Relaxed structures: bilayer PbBi2Te2S2

The layers stand free in vacuum.

One layer alone (2 Bi, 1 Pb, 2 S and 2 Te atoms), relaxed in r2SCAN+rVV10:
7
Lattice="4.2371 0 0 -2.1186 3.6695 0 0 0 38.88" pbc="T T F"
Te 0 2.446 21.027
Bi 0 0 22.801
S 2.119 1.223 24.559
Pb 0 2.446 26.253
S 0 0 27.945
Bi 2.119 1.223 29.703
Te 0 2.446 31.478
